Tetragonal ZrCuAl5 from first principles

ZrCuAl5 was built from ZrRhAl5 (P4/mmm; itself a constructed crystal) by replacing Rh by Cu.

How was it computed?
The geometry is from r2SCAN (our DFT code, 500 eV cutoff) under symmetry constraints. Values from the hybrid HSE06 (our DFT code) and PBEsol (our DFT code) follow a separate relaxation.

Computing times, on virtual CPUs of a shared AMD EPYC server
Method | k-points | One run
r2SCAN (our DFT code) | 8×8×5 | 22 s on 1 CPU
PBEsol (our DFT code) | 8×8×5 | 16 s on 1 CPU
r2SCAN-L (VASP) | 8×8×5 | not given
MS2 (GPAW) | 8×8×5 | not given
HSE06 (our DFT code) | 7×7×4 | 45 s on 2 CPUs
HISS (our DFT code) | 7×7×4 | 38 s on 2 CPUs
One run is the wall time to compute the 7-atom cell from scratch, at fixed geometry with those k-points, plus any analysis of its bands, orbitals and charges, which differs between methods.

The resistivity is only the part that phonons cause in a perfect, ordered crystal, by the Boltzmann equation with harmonic phonons and no thermal expansion. In tests, half of 74 compounds measured 1.1 to 2 times r2SCAN's value, or 1.2 to 2.1 times PBEsol's, in part from their defects. A quarter measured more, carbides often several times as much, and a few about a third less than was computed. The mean over directions is the inverse of the mean conductivity, and is near a polycrystal's value. HSE06 tends to make a metal's bands too wide and its moments too large, so a GGA is often nearer to measurement.

What does the calculation predict?
Property | Method and value
Formation energy (eV/atom) | r2SCAN gives −0.305, HSE06 gives −0.305, PBEsol gives −0.285
Volume per atom (Å³) | r2SCAN gives 16.57, HSE06 gives 16.73, PBEsol gives 16.45
Resistivity from phonons at 300 K (mean over directions), in μΩ cm | r2SCAN gives 32.7, PBEsol gives 30.2
Bulk modulus (GPa) | PBEsol gives 104

It has no band gap in r2SCAN, and the states at the Fermi level are mainly Al p and Zr d. It has none in HSE06 or HISS either.

What is known of its stability?
At 0 K, r2SCAN finds no imaginary vibration in a supercell of 126 atoms, though the machine-learned potential PET-OMAD-S finds it unstable, with imaginary vibration in a supercell of 56 atoms (down to 31i cm⁻¹).

Where are the atoms?
Tetragonal, P4/mmm (No. 123), with a = 4.125 Å, c = 6.817 Å
Al 1c (1/2, 1/2, 0), 4i (0, 1/2, 0.298)
Zr 1a (0, 0, 0)
Cu 1b (0, 0, 1/2)